Relaxed structures: Pm-3m MgPd(110) on R3m MoS2(0001)

5 cells of MgPd(110) on 8 of MoS2(0001), with [001] along [1-210]; the film is strained by +1.1% and −0.9% in the plane and −0.3% along its normal. The learned potential PET-MAD placed the film on the substrate, for up to three pairs of terminations. DFT then relaxed up to 6 Å on each side of the interface, with the rest of the substrate held and the rest of the film rigid, and the same atoms of each slab alone.

The interface (30 Mg, 32 Mo, 30 Pd and 64 S atoms), relaxed in r2SCAN+rVV10:
156
Lattice="3.1776 0 0 0 22.0148 0 0 0 50.4" pbc="T T F"
S 1.587 0.926 7.678
S 3.175 3.678 7.678
S 1.587 6.43 7.678
S 3.175 9.182 7.678
S 1.587 11.934 7.678
S 3.175 14.686 7.678
S 1.587 17.438 7.678
S 3.175 20.189 7.678
Mo 3.175 0.009 9.233
Mo 1.586 2.76 9.233
Mo 3.175 5.512 9.233
Mo 1.586 8.264 9.233
Mo 3.175 11.016 9.233
Mo 1.586 13.768 9.233
Mo 3.175 16.52 9.233
Mo 1.586 19.271 9.233
S 1.587 0.927 10.787
S 3.176 3.679 10.787
S 1.587 6.431 10.787
S 3.176 9.183 10.787
S 1.587 11.935 10.787
S 3.176 14.687 10.787
S 1.587 17.439 10.787
S 3.176 20.19 10.787
S 0 0 13.822
S 1.589 2.752 13.822
S 0 5.504 13.822
S 1.589 8.255 13.822
S 0 11.007 13.822
S 1.589 13.759 13.822
S 0 16.511 13.822
S 1.589 19.263 13.822
Mo 0 1.835 15.376
Mo 1.589 4.586 15.376
Mo 0 7.338 15.376
Mo 1.589 10.09 15.376
Mo 0 12.842 15.376
Mo 1.589 15.594 15.376
Mo 0 18.346 15.376
Mo 1.589 21.098 15.376
S 0 0 16.931
S 1.589 2.752 16.931
S 0 5.504 16.931
S 1.589 8.255 16.931
S 0 11.007 16.931
S 1.589 13.759 16.931
S 0 16.511 16.931
S 1.589 19.263 16.931
S 0 1.835 20.024
S 1.589 4.586 20.024
S 0 7.338 20.024
S 1.589 10.09 20.024
S 0 12.842 20.024
S 1.589 15.594 20.024
S 0 18.346 20.024
S 1.589 21.098 20.024
Mo 1.589 0.917 21.579
Mo 0 3.669 21.579
Mo 1.589 6.421 21.579
Mo 0 9.173 21.579
Mo 1.589 11.925 21.579
Mo 0 14.676 21.579
Mo 1.589 17.428 21.579
Mo 0 20.18 21.579
S 0 1.835 23.134
S 1.589 4.586 23.134
S 0 7.338 23.134
S 1.589 10.09 23.134
S 0 12.842 23.134
S 1.589 15.594 23.134
S 0 18.346 23.134
S 1.589 21.098 23.134
S 3.125 3.65 26.127
S 1.514 6.414 26.11
S 3.148 9.156 26.132
S 1.599 11.917 26.122
S 0.063 14.654 26.097
S 1.642 17.439 26.107
S 1.557 0.874 26.18
S 0.038 20.195 26.159
Mo 0.058 16.476 27.638
Mo 1.54 2.728 27.682
Mo 3.093 5.513 27.664
Mo 1.55 8.225 27.678
Mo 3.176 11 27.672
Mo 1.653 13.767 27.663
Mo 1.643 19.266 27.691
Mo 3.151 21.997 27.745
S 3.118 3.674 29.206
S 3.16 9.17 29.249
S 1.604 11.916 29.232
S 1.646 17.395 29.184
S 1.517 0.947 29.343
S 1.485 6.39 29.284
S 0.096 14.684 29.272
S 0.053 20.108 29.323
Mg 2.457 3.902 31.665
Pd 0.936 6.148 31.721
Mg 2.432 8.333 31.655
Mg 2.281 12.686 31.663
Pd 0.599 14.885 31.713
Mg 2.232 17.128 31.652
Mg 2.338 21.531 31.661
Pd 0.847 1.666 31.791
Pd 0.634 19.374 31.767
Pd 0.782 10.498 31.869
Mg 2.393 1.708 33.933
Pd 0.829 3.909 33.868
Mg 2.433 6.108 33.902
Pd 0.81 8.3 33.899
Pd 0.718 12.72 33.894
Mg 2.268 14.92 33.896
Pd 0.683 17.122 33.859
Mg 2.287 19.32 33.92
Pd 0.751 21.521 33.912
Mg 2.357 10.51 33.967
Pd 0.776 1.71 36.141
Mg 2.376 3.909 36.118
Pd 0.791 6.102 36.128
Mg 2.369 8.302 36.128
Mg 2.33 12.724 36.126
Pd 0.727 14.921 36.124
Mg 2.316 17.115 36.113
Pd 0.735 19.314 36.135
Mg 2.344 21.519 36.131
Pd 0.762 10.513 36.155
Mg 2.347 1.707 38.359
Pd 0.758 3.909 38.359
Mg 2.347 6.11 38.359
Pd 0.758 8.312 38.359
Mg 2.347 10.513 38.359
Pd 0.758 12.714 38.359
Mg 2.347 14.916 38.359
Pd 0.758 17.117 38.359
Mg 2.347 19.319 38.359
Pd 0.758 21.52 38.359
Mg 2.347 3.908 40.534
Mg 2.347 8.311 40.534
Mg 2.347 12.714 40.534
Mg 2.347 17.117 40.534
Mg 2.347 21.52 40.534
Pd 0.758 1.706 40.571
Pd 0.758 6.109 40.571
Pd 0.758 10.512 40.571
Pd 0.758 14.915 40.571
Pd 0.758 19.318 40.571
Pd 0.758 3.911 42.62
Pd 0.758 8.314 42.62
Pd 0.758 12.716 42.62
Pd 0.758 17.119 42.62
Pd 0.758 21.522 42.62
Mg 2.347 1.71 42.862
Mg 2.347 6.112 42.862
Mg 2.347 10.515 42.862
Mg 2.347 14.918 42.862
Mg 2.347 19.321 42.862

The strained slab of Pm-3m MgPd(110) alone (30 Mg and 30 Pd atoms), relaxed in r2SCAN+rVV10:
60
Lattice="3.1776 0 0 0 22.0148 0 0 0 25.6" pbc="T T F"
Mg 2.343 3.909 7.106
Mg 2.343 8.312 7.106
Mg 2.343 12.715 7.106
Mg 2.343 17.118 7.106
Mg 2.343 21.521 7.106
Pd 0.754 1.708 7.411
Pd 0.754 6.111 7.411
Pd 0.754 10.514 7.411
Pd 0.754 14.916 7.411
Pd 0.754 19.32 7.411
Pd 0.754 3.908 9.439
Pd 0.754 8.311 9.439
Pd 0.754 12.714 9.439
Pd 0.754 17.117 9.439
Pd 0.754 21.52 9.439
Mg 2.343 1.706 9.492
Mg 2.343 6.109 9.492
Mg 2.343 10.512 9.492
Mg 2.343 14.915 9.492
Mg 2.343 19.318 9.492
Pd 0.754 1.707 11.695
Mg 2.343 3.908 11.666
Pd 0.754 6.109 11.695
Mg 2.343 8.311 11.666
Pd 0.754 10.512 11.695
Mg 2.343 12.714 11.666
Pd 0.754 14.915 11.695
Mg 2.343 17.117 11.666
Pd 0.754 19.318 11.695
Mg 2.343 21.52 11.666
Mg 2.343 1.707 13.898
Pd 0.754 3.908 13.898
Mg 2.343 6.11 13.898
Pd 0.754 8.311 13.898
Mg 2.343 10.513 13.898
Pd 0.754 12.714 13.898
Mg 2.343 14.916 13.898
Pd 0.754 17.117 13.898
Mg 2.343 19.319 13.898
Pd 0.754 21.52 13.898
Pd 0.754 1.706 16.11
Mg 2.343 3.907 16.073
Pd 0.754 6.109 16.11
Mg 2.343 8.31 16.073
Pd 0.754 10.512 16.11
Mg 2.343 12.713 16.073
Pd 0.754 14.915 16.11
Mg 2.343 17.116 16.073
Pd 0.754 19.318 16.11
Mg 2.343 21.519 16.073
Pd 0.754 3.91 18.159
Pd 0.754 8.313 18.159
Pd 0.754 12.716 18.159
Pd 0.754 17.119 18.159
Pd 0.754 21.522 18.159
Mg 2.343 1.709 18.401
Mg 2.343 6.112 18.401
Mg 2.343 10.515 18.401
Mg 2.343 14.918 18.401
Mg 2.343 19.321 18.401
